Relaxed structures from a DFT study of EtI adsorbed on bare β-Mo2N(001)

They can include metastable forms and reference structures, such as a clean host or a free molecule. Learned potentials proposed many of the starting structures, and made any amorphous part.

A slab (C2H5IMo64N32), relaxed in r2SCAN+rVV10 with the first 48 atoms held:
104
Lattice="12.0144 0 0 0 12.0144 0 0 0 27" pbc="T T F"
Mo 3.004 0 5
Mo 9.011 0 5
Mo 0 3.004 5
Mo 6.007 3.004 5
Mo 3.004 6.007 5
Mo 9.011 6.007 5
Mo 0 9.011 5
Mo 6.007 9.011 5
N 4.505 1.502 5.111
N 10.513 1.502 5.111
N 1.502 4.505 5.111
N 7.509 4.505 5.111
N 4.505 7.509 5.111
N 10.513 7.509 5.111
N 1.502 10.513 5.111
N 7.509 10.513 5.111
Mo 0 0 5.221
Mo 6.007 0 5.221
Mo 3.004 3.004 5.221
Mo 9.011 3.004 5.221
Mo 0 6.007 5.221
Mo 6.007 6.007 5.221
Mo 3.004 9.011 5.221
Mo 9.011 9.011 5.221
Mo 1.502 1.502 6.975
Mo 7.509 1.502 6.975
Mo 4.505 4.505 6.975
Mo 10.513 4.505 6.975
Mo 1.502 7.509 6.975
Mo 7.509 7.509 6.975
Mo 4.505 10.513 6.975
Mo 10.513 10.513 6.975
N 3.004 0 7.085
N 9.011 0 7.085
N 0 3.004 7.085
N 6.007 3.004 7.085
N 3.004 6.007 7.085
N 9.011 6.007 7.085
N 0 9.011 7.085
N 6.007 9.011 7.085
Mo 4.505 1.502 7.196
Mo 10.513 1.502 7.196
Mo 1.502 4.505 7.196
Mo 7.509 4.505 7.196
Mo 4.505 7.509 7.196
Mo 10.513 7.509 7.196
Mo 1.502 10.513 7.196
Mo 7.509 10.513 7.196
N 1.498 1.498 9.08
N 7.501 1.5 9.051
N 4.505 4.508 9.083
N 10.507 4.497 9.088
N 1.507 7.513 9.088
N 7.512 7.513 9.081
N 4.51 10.51 9.069
N 10.512 10.512 9.077
Mo 6.015 12.007 9.116
Mo 2.997 3.007 9.19
Mo 8.99 2.982 9.197
Mo 0.001 6.003 9.188
Mo 6.008 6.013 9.19
Mo 3.018 9.019 9.194
Mo 9.004 9.02 9.192
Mo 12.011 12.012 9.186
Mo 3.01 0.006 9.304
Mo 9.017 0.004 9.288
Mo 0.009 3.01 9.307
Mo 6.015 3.003 9.31
Mo 3.005 6.008 9.311
Mo 9.014 6.006 9.311
Mo 5.999 8.997 9.305
Mo 12.013 9.005 9.306
Mo 4.501 1.501 10.968
Mo 10.529 1.502 10.974
Mo 1.502 4.505 10.973
Mo 7.511 4.513 10.981
Mo 4.505 7.506 10.971
Mo 10.514 7.511 10.974
Mo 1.498 10.514 10.969
Mo 7.528 10.552 11.005
Mo 1.536 1.505 11.069
Mo 7.598 1.487 11.092
Mo 4.521 4.485 11.069
Mo 10.542 4.53 11.074
Mo 1.482 7.511 11.074
Mo 7.496 7.486 11.07
Mo 4.449 10.463 11.061
Mo 10.505 10.531 11.067
N 5.958 0.012 11.2
N 9.019 8.98 11.343
N 0.02 0.005 11.357
N 3.004 3.02 11.378
N 9.038 3.05 11.356
N 0.011 6.01 11.386
N 5.994 6.001 11.377
N 2.98 8.985 11.39
I 8.406 11.995 13.401
H 5.438 1.14 14.015
H 5.21 11.4 14.057
C 5.519 0.25 14.651
C 6.905 0.082 15.188
H 4.8 0.367 15.469
H 7.094 11.153 15.695
H 7.286 0.928 15.755

A slab (C2H5IMo64N32), relaxed in r2SCAN+rVV10 with the first 48 atoms held:
104
Lattice="12.0144 0 0 0 12.0144 0 0 0 27" pbc="T T F"
Mo 3.004 0 5
Mo 9.011 0 5
Mo 0 3.004 5
Mo 6.007 3.004 5
Mo 3.004 6.007 5
Mo 9.011 6.007 5
Mo 0 9.011 5
Mo 6.007 9.011 5
N 4.505 1.502 5.111
N 10.513 1.502 5.111
N 1.502 4.505 5.111
N 7.509 4.505 5.111
N 4.505 7.509 5.111
N 10.513 7.509 5.111
N 1.502 10.513 5.111
N 7.509 10.513 5.111
Mo 0 0 5.221
Mo 6.007 0 5.221
Mo 3.004 3.004 5.221
Mo 9.011 3.004 5.221
Mo 0 6.007 5.221
Mo 6.007 6.007 5.221
Mo 3.004 9.011 5.221
Mo 9.011 9.011 5.221
Mo 1.502 1.502 6.975
Mo 7.509 1.502 6.975
Mo 4.505 4.505 6.975
Mo 10.513 4.505 6.975
Mo 1.502 7.509 6.975
Mo 7.509 7.509 6.975
Mo 4.505 10.513 6.975
Mo 10.513 10.513 6.975
N 3.004 0 7.085
N 9.011 0 7.085
N 0 3.004 7.085
N 6.007 3.004 7.085
N 3.004 6.007 7.085
N 9.011 6.007 7.085
N 0 9.011 7.085
N 6.007 9.011 7.085
Mo 4.505 1.502 7.196
Mo 10.513 1.502 7.196
Mo 1.502 4.505 7.196
Mo 7.509 4.505 7.196
Mo 4.505 7.509 7.196
Mo 10.513 7.509 7.196
Mo 1.502 10.513 7.196
Mo 7.509 10.513 7.196
N 4.504 10.505 9.05
N 1.501 1.501 9.077
N 7.501 1.496 9.088
N 4.502 4.502 9.08
N 10.516 4.511 9.088
N 1.499 7.514 9.069
N 7.512 7.509 9.083
Mo 2.996 9.018 9.116
N 10.517 10.516 9.081
Mo 3.001 3 9.186
Mo 9.007 3.005 9.188
Mo 0.008 6.022 9.194
Mo 6.011 6 9.19
Mo 9.017 9.011 9.189
Mo 0.009 12.008 9.193
Mo 5.985 11.994 9.197
Mo 3.007 0.006 9.288
Mo 9.01 0.003 9.311
Mo 6.014 3.012 9.307
Mo 12.009 3.002 9.306
Mo 3.01 6.013 9.304
Mo 9.011 6.008 9.311
Mo 6.007 9.019 9.31
Mo 12.001 9.003 9.305
Mo 4.505 1.518 10.974
Mo 10.515 1.504 10.974
Mo 1.503 4.502 10.969
Mo 7.509 4.506 10.973
Mo 4.505 7.505 10.968
Mo 10.509 7.509 10.97
Mo 1.541 10.531 11.006
Mo 7.517 10.515 10.981
Mo 1.519 1.494 11.068
Mo 7.534 1.531 11.074
Mo 4.508 4.539 11.069
Mo 10.514 4.486 11.074
Mo 1.452 7.453 11.061
Mo 7.489 7.525 11.069
Mo 10.49 10.5 11.07
Mo 4.49 10.602 11.092
N 3.015 8.962 11.199
N 11.984 0.007 11.345
N 6.053 0.027 11.355
N 3.009 3.023 11.357
N 9.014 3.015 11.386
N 6.023 6.007 11.378
N 11.988 5.983 11.39
N 9.005 8.998 11.377
I 2.999 11.398 13.407
H 2.572 8.152 14.043
H 4.307 8.501 14.003
C 3.413 8.518 14.639
C 3.151 9.887 15.182
H 3.58 7.805 15.454
H 2.189 10.016 15.671
H 3.962 10.312 15.769

A slab (C2H5IMo64N32), relaxed in r2SCAN+rVV10 with the first 48 atoms held:
104
Lattice="12.0144 0 0 0 12.0144 0 0 0 27" pbc="T T F"
Mo 3.004 0 5
Mo 9.011 0 5
Mo 0 3.004 5
Mo 6.007 3.004 5
Mo 3.004 6.007 5
Mo 9.011 6.007 5
Mo 0 9.011 5
Mo 6.007 9.011 5
N 4.505 1.502 5.111
N 10.513 1.502 5.111
N 1.502 4.505 5.111
N 7.509 4.505 5.111
N 4.505 7.509 5.111
N 10.513 7.509 5.111
N 1.502 10.513 5.111
N 7.509 10.513 5.111
Mo 0 0 5.221
Mo 6.007 0 5.221
Mo 3.004 3.004 5.221
Mo 9.011 3.004 5.221
Mo 0 6.007 5.221
Mo 6.007 6.007 5.221
Mo 3.004 9.011 5.221
Mo 9.011 9.011 5.221
Mo 1.502 1.502 6.975
Mo 7.509 1.502 6.975
Mo 4.505 4.505 6.975
Mo 10.513 4.505 6.975
Mo 1.502 7.509 6.975
Mo 7.509 7.509 6.975
Mo 4.505 10.513 6.975
Mo 10.513 10.513 6.975
N 3.004 0 7.085
N 9.011 0 7.085
N 0 3.004 7.085
N 6.007 3.004 7.085
N 3.004 6.007 7.085
N 9.011 6.007 7.085
N 0 9.011 7.085
N 6.007 9.011 7.085
Mo 4.505 1.502 7.196
Mo 10.513 1.502 7.196
Mo 1.502 4.505 7.196
Mo 7.509 4.505 7.196
Mo 4.505 7.509 7.196
Mo 10.513 7.509 7.196
Mo 1.502 10.513 7.196
Mo 7.509 10.513 7.196
Mo 6 0.007 9.114
N 1.506 1.505 9.082
N 7.507 1.494 9.051
N 4.505 4.504 9.077
N 10.504 4.499 9.088
N 1.506 7.514 9.088
N 7.506 7.505 9.08
N 4.503 10.517 9.069
N 10.515 10.512 9.083
Mo 0.006 0.001 9.19
Mo 3.013 2.997 9.192
Mo 8.989 2.983 9.198
Mo 6.004 6.004 9.186
Mo 12.01 6.008 9.188
Mo 3.012 9.025 9.194
Mo 9.015 9.004 9.19
Mo 9.011 0.008 9.31
Mo -0.001 3.007 9.312
Mo 6.011 3.01 9.288
Mo 2.998 6.005 9.306
Mo 9.018 6.016 9.307
Mo 0.001 9.012 9.311
Mo 6.013 9.017 9.303
Mo 2.99 12.006 9.305
Mo 4.545 1.52 11.006
Mo 10.521 1.504 10.981
Mo 1.504 4.507 10.974
Mo 7.509 4.522 10.974
Mo 4.507 7.505 10.969
Mo 10.512 7.51 10.973
Mo 1.498 10.512 10.971
Mo 7.509 10.508 10.967
Mo 1.479 1.489 11.07
Mo 7.495 1.591 11.092
Mo 4.523 4.498 11.068
Mo 10.537 4.535 11.074
Mo 1.503 7.489 11.074
Mo 7.512 7.542 11.068
Mo 4.455 10.456 11.061
Mo 10.492 10.528 11.069
N 6.019 11.965 11.196
N 2.973 3.011 11.345
N 9.057 3.031 11.356
N 0.003 6.018 11.386
N 6.012 6.026 11.357
N 2.977 8.986 11.391
N 9.027 9.011 11.377
N 12.008 12.002 11.377
I 5.992 2.38 13.407
H 5.414 11.18 14.035
H 7.166 11.426 13.978
C 6.282 11.493 14.624
C 6.106 0.858 15.174
H 6.413 10.767 15.434
H 5.164 1.036 15.686
H 6.952 1.237 15.744

A slab (C2H5IMo64N32), relaxed in r2SCAN+rVV10 with the first 48 atoms held:
104
Lattice="12.0144 0 0 0 12.0144 0 0 0 27" pbc="T T F"
Mo 3.004 0 5
Mo 9.011 0 5
Mo 0 3.004 5
Mo 6.007 3.004 5
Mo 3.004 6.007 5
Mo 9.011 6.007 5
Mo 0 9.011 5
Mo 6.007 9.011 5
N 4.505 1.502 5.111
N 10.513 1.502 5.111
N 1.502 4.505 5.111
N 7.509 4.505 5.111
N 4.505 7.509 5.111
N 10.513 7.509 5.111
N 1.502 10.513 5.111
N 7.509 10.513 5.111
Mo 0 0 5.221
Mo 6.007 0 5.221
Mo 3.004 3.004 5.221
Mo 9.011 3.004 5.221
Mo 0 6.007 5.221
Mo 6.007 6.007 5.221
Mo 3.004 9.011 5.221
Mo 9.011 9.011 5.221
Mo 1.502 1.502 6.975
Mo 7.509 1.502 6.975
Mo 4.505 4.505 6.975
Mo 10.513 4.505 6.975
Mo 1.502 7.509 6.975
Mo 7.509 7.509 6.975
Mo 4.505 10.513 6.975
Mo 10.513 10.513 6.975
N 3.004 0 7.085
N 9.011 0 7.085
N 0 3.004 7.085
N 6.007 3.004 7.085
N 3.004 6.007 7.085
N 9.011 6.007 7.085
N 0 9.011 7.085
N 6.007 9.011 7.085
Mo 4.505 1.502 7.196
Mo 10.513 1.502 7.196
Mo 1.502 4.505 7.196
Mo 7.509 4.505 7.196
Mo 4.505 7.509 7.196
Mo 10.513 7.509 7.196
Mo 1.502 10.513 7.196
Mo 7.509 10.513 7.196
N 4.507 10.521 9.05
N 1.499 1.502 9.083
N 7.512 1.497 9.069
N 4.509 4.509 9.08
N 10.509 4.5 9.088
N 1.51 7.515 9.088
N 7.51 7.51 9.077
N 10.509 10.51 9.081
Mo 6.015 12.007 9.117
Mo 12.009 -0.001 9.19
Mo 3 3.011 9.19
Mo 9.003 2.989 9.194
Mo 0.004 6.006 9.188
Mo 6.01 6.011 9.186
Mo 3.026 9.031 9.197
Mo 9.002 9.018 9.192
Mo 9.024 0.008 9.305
Mo 0 3.002 9.311
Mo 6 2.998 9.304
Mo 2.997 5.998 9.307
Mo 9.017 6.009 9.306
Mo 0.001 9.008 9.312
Mo 6.004 9.005 9.288
Mo 3.004 12.007 9.31
Mo 4.506 1.506 10.968
Mo 10.516 1.502 10.971
Mo 1.502 4.505 10.973
Mo 7.508 4.509 10.969
Mo 4.506 7.492 10.974
Mo 10.51 7.508 10.974
Mo 1.494 10.511 10.981
Mo 7.47 10.495 11.006
Mo 1.522 1.486 11.069
Mo 7.559 1.558 11.061
Mo 4.503 4.472 11.069
Mo 10.511 4.525 11.074
Mo 1.477 7.48 11.074
Mo 7.492 7.516 11.067
Mo 4.521 10.422 11.092
Mo 10.535 10.525 11.07
N 5.995 0.049 11.2
N 9.04 9.004 11.345
N 0.006 0.013 11.377
N 2.988 3.004 11.378
N 9.037 3.028 11.39
N 6.002 5.988 11.357
N 12.011 5.996 11.386
N 2.957 8.983 11.354
I 6.008 9.63 13.408
H 4.604 0.459 14.019
H 6.321 0.884 14.033
C 5.507 0.482 14.642
C 5.838 11.141 15.182
H 5.321 1.188 15.459
H 6.817 11.053 15.646
H 5.061 10.686 15.792

A slab (C2H5IMo64N32), relaxed in r2SCAN+rVV10 with the first 48 atoms held:
104
Lattice="12.0144 0 0 0 12.0144 0 0 0 27" pbc="T T F"
Mo 3.004 0 5
Mo 9.011 0 5
Mo 0 3.004 5
Mo 6.007 3.004 5
Mo 3.004 6.007 5
Mo 9.011 6.007 5
Mo 0 9.011 5
Mo 6.007 9.011 5
N 4.505 1.502 5.111
N 10.513 1.502 5.111
N 1.502 4.505 5.111
N 7.509 4.505 5.111
N 4.505 7.509 5.111
N 10.513 7.509 5.111
N 1.502 10.513 5.111
N 7.509 10.513 5.111
Mo 0 0 5.221
Mo 6.007 0 5.221
Mo 3.004 3.004 5.221
Mo 9.011 3.004 5.221
Mo 0 6.007 5.221
Mo 6.007 6.007 5.221
Mo 3.004 9.011 5.221
Mo 9.011 9.011 5.221
Mo 1.502 1.502 6.975
Mo 7.509 1.502 6.975
Mo 4.505 4.505 6.975
Mo 10.513 4.505 6.975
Mo 1.502 7.509 6.975
Mo 7.509 7.509 6.975
Mo 4.505 10.513 6.975
Mo 10.513 10.513 6.975
N 3.004 0 7.085
N 9.011 0 7.085
N 0 3.004 7.085
N 6.007 3.004 7.085
N 3.004 6.007 7.085
N 9.011 6.007 7.085
N 0 9.011 7.085
N 6.007 9.011 7.085
Mo 4.505 1.502 7.196
Mo 10.513 1.502 7.196
Mo 1.502 4.505 7.196
Mo 7.509 4.505 7.196
Mo 4.505 7.509 7.196
Mo 10.513 7.509 7.196
Mo 1.502 10.513 7.196
Mo 7.509 10.513 7.196
N 1.487 7.525 9.037
N 1.521 1.511 9.094
N 7.515 1.496 9.065
N 4.523 4.52 9.108
N 10.521 4.504 9.078
Mo 6.008 6.024 9.126
N 7.516 7.511 9.069
N 4.508 10.511 9.08
N 10.507 10.509 9.089
Mo 3.03 3.037 9.233
Mo 9.028 3.006 9.182
Mo 0.002 6.015 9.161
Mo 2.991 9.013 9.162
Mo 8.991 9 9.191
Mo 5.986 12.012 9.194
Mo 12.008 12.011 9.184
Mo 9.02 0.003 9.299
Mo 0.001 2.991 9.303
Mo 6.013 2.987 9.302
Mo 2.997 6.012 9.267
Mo 9.01 5.998 9.306
Mo 0.015 9.017 9.303
Mo 6.015 9.011 9.303
Mo 2.998 12.005 9.314
Mo 7.537 1.466 11.042
Mo 10.528 1.501 10.965
Mo 4.572 1.563 11.007
Mo 7.487 4.515 10.956
Mo 1.503 4.555 10.986
Mo 4.496 7.463 10.979
Mo 10.505 7.51 10.965
Mo 1.508 10.53 10.972
Mo 7.518 10.511 10.966
Mo 1.44 1.435 11.077
Mo 10.464 4.473 11.064
Mo 1.576 7.441 11.067
Mo 7.566 7.548 11.065
Mo 4.548 10.493 11.066
Mo 10.522 10.497 11.075
Mo 4.376 4.327 11.183
N 6.008 5.986 11.212
N 11.957 6.017 11.288
N 2.993 9.05 11.291
N 2.852 2.895 11.359
N 9.006 2.968 11.36
N 9.021 9.03 11.392
N 6.025 11.999 11.37
N 11.972 11.98 11.395
H 5.168 2.14 13.023
C 5.079 3.266 13.028
H 7.25 3.692 13.086
I 2.937 6.128 13.248
H 4.218 3.41 13.691
C 6.329 3.83 13.692
H 6.216 4.901 13.876
H 6.575 3.351 14.647

A slab (C2H5IMo64N32), relaxed in r2SCAN+rVV10 with the first 48 atoms held:
104
Lattice="12.0144 0 0 0 12.0144 0 0 0 27" pbc="T T F"
Mo 3.004 0 5
Mo 9.011 0 5
Mo 0 3.004 5
Mo 6.007 3.004 5
Mo 3.004 6.007 5
Mo 9.011 6.007 5
Mo 0 9.011 5
Mo 6.007 9.011 5
N 4.505 1.502 5.111
N 10.513 1.502 5.111
N 1.502 4.505 5.111
N 7.509 4.505 5.111
N 4.505 7.509 5.111
N 10.513 7.509 5.111
N 1.502 10.513 5.111
N 7.509 10.513 5.111
Mo 0 0 5.221
Mo 6.007 0 5.221
Mo 3.004 3.004 5.221
Mo 9.011 3.004 5.221
Mo 0 6.007 5.221
Mo 6.007 6.007 5.221
Mo 3.004 9.011 5.221
Mo 9.011 9.011 5.221
Mo 1.502 1.502 6.975
Mo 7.509 1.502 6.975
Mo 4.505 4.505 6.975
Mo 10.513 4.505 6.975
Mo 1.502 7.509 6.975
Mo 7.509 7.509 6.975
Mo 4.505 10.513 6.975
Mo 10.513 10.513 6.975
N 3.004 0 7.085
N 9.011 0 7.085
N 0 3.004 7.085
N 6.007 3.004 7.085
N 3.004 6.007 7.085
N 9.011 6.007 7.085
N 0 9.011 7.085
N 6.007 9.011 7.085
Mo 4.505 1.502 7.196
Mo 10.513 1.502 7.196
Mo 1.502 4.505 7.196
Mo 7.509 4.505 7.196
Mo 4.505 7.509 7.196
Mo 10.513 7.509 7.196
Mo 1.502 10.513 7.196
Mo 7.509 10.513 7.196
N 1.507 1.506 9.075
N 7.523 1.5 9.053
Mo 9.008 3.002 9.078
N 4.503 4.509 9.062
N 10.512 4.502 9.055
N 1.493 7.506 9.094
N 7.51 7.507 9.076
N 4.513 10.523 9.091
N 10.512 10.509 9.081
Mo 6.02 0.025 9.197
Mo 3.018 3.006 9.186
Mo 6.005 6.007 9.164
Mo 11.984 5.997 9.205
Mo 2.999 9.017 9.19
Mo 9.008 8.998 9.189
Mo 0.012 12.004 9.17
Mo 6.002 3.001 9.271
Mo 12 2.99 9.319
Mo 3.005 5.996 9.306
Mo 9.024 6.011 9.312
Mo 0.006 9.013 9.312
Mo 6.012 9.016 9.311
Mo 2.993 12 9.307
Mo 8.994 12.01 9.304
Mo 4.508 1.52 10.989
Mo 10.53 1.568 11.039
Mo 1.52 4.518 10.957
Mo 7.478 4.478 10.966
Mo 4.509 7.511 10.97
Mo 10.518 7.529 10.976
Mo 1.509 10.514 10.976
Mo 7.513 10.502 10.97
Mo 1.483 1.45 11.058
Mo 7.373 1.501 11.072
N 9.003 3.006 11.146
Mo 4.546 4.437 11.08
Mo 10.56 4.563 11.082
Mo 1.539 7.499 11.079
Mo 7.544 7.532 11.065
Mo 4.48 10.46 11.076
Mo 10.513 10.518 11.064
N 2.951 2.993 11.328
N 5.996 6.048 11.289
N 5.97 11.942 11.349
N 0.009 11.975 11.348
N 0.024 6.047 11.385
N 2.991 8.998 11.395
N 9.027 9.024 11.386
C 10.617 1.959 13.215
H 10.088 4.109 13.161
I 6.105 3.027 13.257
H 11.859 3.749 13.36
H 9.66 1.612 13.622
C 10.846 3.41 13.608
H 11.393 1.33 13.663
H 10.705 3.615 14.677

A slab (C2H5IMo64N32), relaxed in r2SCAN+rVV10 with the first 48 atoms held:
104
Lattice="12.0144 0 0 0 12.0144 0 0 0 27" pbc="T T F"
Mo 3.004 0 5
Mo 9.011 0 5
Mo 0 3.004 5
Mo 6.007 3.004 5
Mo 3.004 6.007 5
Mo 9.011 6.007 5
Mo 0 9.011 5
Mo 6.007 9.011 5
N 4.505 1.502 5.111
N 10.513 1.502 5.111
N 1.502 4.505 5.111
N 7.509 4.505 5.111
N 4.505 7.509 5.111
N 10.513 7.509 5.111
N 1.502 10.513 5.111
N 7.509 10.513 5.111
Mo 0 0 5.221
Mo 6.007 0 5.221
Mo 3.004 3.004 5.221
Mo 9.011 3.004 5.221
Mo 0 6.007 5.221
Mo 6.007 6.007 5.221
Mo 3.004 9.011 5.221
Mo 9.011 9.011 5.221
Mo 1.502 1.502 6.975
Mo 7.509 1.502 6.975
Mo 4.505 4.505 6.975
Mo 10.513 4.505 6.975
Mo 1.502 7.509 6.975
Mo 7.509 7.509 6.975
Mo 4.505 10.513 6.975
Mo 10.513 10.513 6.975
N 3.004 0 7.085
N 9.011 0 7.085
N 0 3.004 7.085
N 6.007 3.004 7.085
N 3.004 6.007 7.085
N 9.011 6.007 7.085
N 0 9.011 7.085
N 6.007 9.011 7.085
Mo 4.505 1.502 7.196
Mo 10.513 1.502 7.196
Mo 1.502 4.505 7.196
Mo 7.509 4.505 7.196
Mo 4.505 7.509 7.196
Mo 10.513 7.509 7.196
Mo 1.502 10.513 7.196
Mo 7.509 10.513 7.196
N 1.503 7.5 9.022
N 1.497 1.506 9.086
N 7.498 1.486 9.088
N 4.503 4.511 9.079
N 10.513 4.502 9.089
N 7.515 7.509 9.06
Mo 2.99 8.996 9.091
N 4.487 10.508 9.063
N 10.514 10.507 9.076
Mo 12.009 -0.001 9.195
Mo 3.005 3.015 9.188
Mo 9.013 2.992 9.187
Mo 0.033 6.028 9.2
Mo 6.013 6.007 9.171
Mo 9.006 9.011 9.18
Mo 5.994 11.988 9.202
Mo 9.019 0.007 9.308
Mo 0 3.009 9.311
Mo 6.006 3.004 9.31
Mo 2.979 6.017 9.325
Mo 9.006 6.017 9.303
Mo 0.014 8.995 9.331
Mo 6.003 9.008 9.273
Mo 3.002 12.008 9.306
Mo 4.503 1.513 10.967
Mo 10.51 1.499 10.971
Mo 1.492 4.494 10.974
Mo 7.508 4.498 10.97
Mo 10.493 7.493 10.97
Mo 4.549 7.552 10.959
Mo 1.514 10.5 10.982
Mo 7.504 10.487 10.989
Mo 1.521 1.501 11.07
Mo 7.536 1.553 11.073
Mo 4.478 4.486 11.066
Mo 10.486 4.52 11.071
Mo 7.447 7.565 11.079
N 3.006 9.01 11.148
Mo 4.626 10.536 11.081
Mo 10.532 10.551 11.06
Mo 1.408 7.5 11.17
N 6.013 5.963 11.304
N 9.054 9.008 11.317
N 0.007 0.024 11.375
N 6.047 0.076 11.352
N 2.992 3.004 11.387
N 9.036 3.017 11.388
N 11.989 5.969 11.382
H 1.868 10.099 13.113
C 1.356 7.954 13.325
I 5.919 9.001 13.261
H 0.129 9.754 13.439
H 2.32 7.616 13.726
C 1.151 9.425 13.653
H 0.583 7.358 13.822
H 1.358 9.685 14.699

A slab (C2H5IMo64N32), relaxed in rev-vdW-DF2 with the first 48 atoms held:
104
Lattice="12.0456 0 0 0 12.0456 0 0 0 27.0702" pbc="T T F"
Mo 3.012 0 5.013
Mo 9.034 0 5.013
Mo 0 3.012 5.013
Mo 6.023 3.012 5.013
Mo 3.012 6.023 5.013
Mo 9.034 6.023 5.013
Mo 0 9.034 5.013
Mo 6.023 9.034 5.013
N 4.517 1.506 5.124
N 10.54 1.506 5.124
N 1.506 4.517 5.124
N 7.529 4.517 5.124
N 4.517 7.529 5.124
N 10.54 7.529 5.124
N 1.506 10.54 5.124
N 7.529 10.54 5.124
Mo 0 0 5.235
Mo 6.023 0 5.235
Mo 3.012 3.012 5.235
Mo 9.034 3.012 5.235
Mo 0 6.023 5.235
Mo 6.023 6.023 5.235
Mo 3.012 9.034 5.235
Mo 9.034 9.034 5.235
Mo 1.506 1.506 6.993
Mo 7.529 1.506 6.993
Mo 4.517 4.517 6.993
Mo 10.54 4.517 6.993
Mo 1.506 7.529 6.993
Mo 7.529 7.529 6.993
Mo 4.517 10.54 6.993
Mo 10.54 10.54 6.993
N 3.012 0 7.103
N 9.034 0 7.103
N 0 3.012 7.103
N 6.023 3.012 7.103
N 3.012 6.023 7.103
N 9.034 6.023 7.103
N 0 9.034 7.103
N 6.023 9.034 7.103
Mo 4.517 1.506 7.215
Mo 10.54 1.506 7.215
Mo 1.506 4.517 7.215
Mo 7.529 4.517 7.215
Mo 4.517 7.529 7.215
Mo 10.54 7.529 7.215
Mo 1.506 10.54 7.215
Mo 7.529 10.54 7.215
N 1.504 1.502 9.106
N 7.524 1.505 9.076
N 4.517 4.519 9.109
N 10.536 4.511 9.111
N 1.508 7.529 9.111
N 7.53 7.531 9.108
N 4.521 10.536 9.098
N 10.539 10.539 9.105
Mo 3.006 3.014 9.211
Mo 9.02 2.995 9.214
Mo -0.001 6.018 9.209
Mo 6.023 6.026 9.211
Mo 3.02 9.039 9.214
Mo 9.026 9.043 9.218
Mo 6.032 12.041 9.163
Mo 12.043 12.044 9.209
Mo 3.017 0.005 9.325
Mo 9.04 0.002 9.309
Mo 0.005 3.014 9.326
Mo 6.029 3.01 9.329
Mo 3.013 6.024 9.329
Mo 9.036 6.021 9.331
Mo 0 9.03 9.325
Mo 6.017 9.023 9.324
Mo 4.509 1.509 11.009
Mo 10.552 1.505 11.014
Mo 1.506 4.517 11.012
Mo 7.53 4.524 11.02
Mo 4.518 7.527 11.01
Mo 10.544 7.529 11.014
Mo 1.505 10.54 11.009
Mo 7.549 10.573 11.045
Mo 1.529 1.509 11.101
Mo 7.596 1.475 11.124
Mo 4.529 4.503 11.102
Mo 10.565 4.536 11.105
Mo 1.494 7.531 11.105
Mo 7.52 7.506 11.103
Mo 4.473 10.501 11.095
Mo 10.538 10.554 11.101
N 5.972 0.008 11.259
N 0.018 0.004 11.378
N 3.009 3.025 11.394
N 9.049 3.046 11.366
N 0.01 6.025 11.398
N 6.011 6.018 11.395
N 2.995 9.014 11.406
N 9.041 9.006 11.369
I 8.457 12.042 13.43
H 5.646 1.495 14.135
H 5.14 11.832 14.118
C 5.597 0.572 14.741
C 6.948 0.165 15.248
H 4.909 0.771 15.581
H 7.01 11.203 15.671
H 7.453 0.905 15.879

A slab (C2H5IMo64N32), relaxed in vdW-DF2 with the first 48 atoms held:
104
Lattice="12.3616 0 0 0 12.3616 0 0 0 27.7803" pbc="T T F"
Mo 3.091 0 5.144
Mo 9.271 0 5.144
Mo 0 3.091 5.144
Mo 6.181 3.091 5.144
Mo 3.091 6.181 5.144
Mo 9.271 6.181 5.144
Mo 0 9.271 5.144
Mo 6.181 9.271 5.144
N 4.635 1.545 5.259
N 10.817 1.545 5.259
N 1.545 4.635 5.259
N 7.726 4.635 5.259
N 4.635 7.726 5.259
N 10.817 7.726 5.259
N 1.545 10.817 5.259
N 7.726 10.817 5.259
Mo 0 0 5.372
Mo 6.181 0 5.372
Mo 3.091 3.091 5.372
Mo 9.271 3.091 5.372
Mo 0 6.181 5.372
Mo 6.181 6.181 5.372
Mo 3.091 9.271 5.372
Mo 9.271 9.271 5.372
Mo 1.545 1.545 7.177
Mo 7.726 1.545 7.177
Mo 4.635 4.635 7.177
Mo 10.817 4.635 7.177
Mo 1.545 7.726 7.177
Mo 7.726 7.726 7.177
Mo 4.635 10.817 7.177
Mo 10.817 10.817 7.177
N 3.091 0 7.29
N 9.271 0 7.29
N 0 3.091 7.29
N 6.181 3.091 7.29
N 3.091 6.181 7.29
N 9.271 6.181 7.29
N 0 9.271 7.29
N 6.181 9.271 7.29
Mo 4.635 1.545 7.404
Mo 10.817 1.545 7.404
Mo 1.545 4.635 7.404
Mo 7.726 4.635 7.404
Mo 4.635 7.726 7.404
Mo 10.817 7.726 7.404
Mo 1.545 10.817 7.404
Mo 7.726 10.817 7.404
N 7.725 1.549 9.315
N 1.546 1.545 9.359
Mo 9.254 3.071 9.429
N 4.636 4.635 9.36
N 10.81 4.628 9.357
N 1.544 7.725 9.371
N 7.727 7.727 9.358
N 4.645 10.825 9.362
N 10.815 10.819 9.36
Mo 6.206 0.026 9.454
Mo 12.357 0.003 9.464
Mo 3.092 3.09 9.463
Mo 6.18 6.181 9.462
Mo 12.353 6.173 9.468
Mo 3.095 9.277 9.466
Mo 9.269 9.276 9.461
Mo 3.091 -0.001 9.616
Mo 9.269 0.001 9.623
Mo 0.002 3.092 9.616
Mo 6.181 3.089 9.627
Mo 3.09 6.183 9.619
Mo 9.27 6.178 9.615
Mo 0 9.272 9.619
Mo 6.178 9.268 9.616
Mo 4.621 1.536 11.321
Mo 10.822 1.559 11.322
Mo 1.553 4.635 11.318
Mo 7.74 4.642 11.319
Mo 4.635 7.722 11.318
Mo 10.812 7.736 11.317
Mo 1.539 10.819 11.317
Mo 7.718 10.8 11.324
Mo 1.543 1.545 11.409
Mo 4.65 4.631 11.408
Mo 10.868 4.686 11.408
Mo 1.544 7.729 11.419
Mo 7.722 7.712 11.409
Mo 4.592 10.771 11.41
Mo 10.81 10.828 11.41
Mo 7.729 1.508 11.463
N 9.29 3.12 11.592
N 6.141 12.328 11.628
N 0 0.001 11.694
N 3.088 3.097 11.693
N 0.018 6.202 11.719
N 6.177 6.18 11.7
N 3.073 9.255 11.717
N 9.269 9.268 11.689
H 4.804 1.996 14.159
I 8.028 1.265 14.355
H 6.662 3.616 14.812
C 5.072 2.15 15.212
C 6.479 2.69 15.354
H 4.355 2.875 15.617
H 4.942 1.205 15.742
H 6.841 2.749 16.376
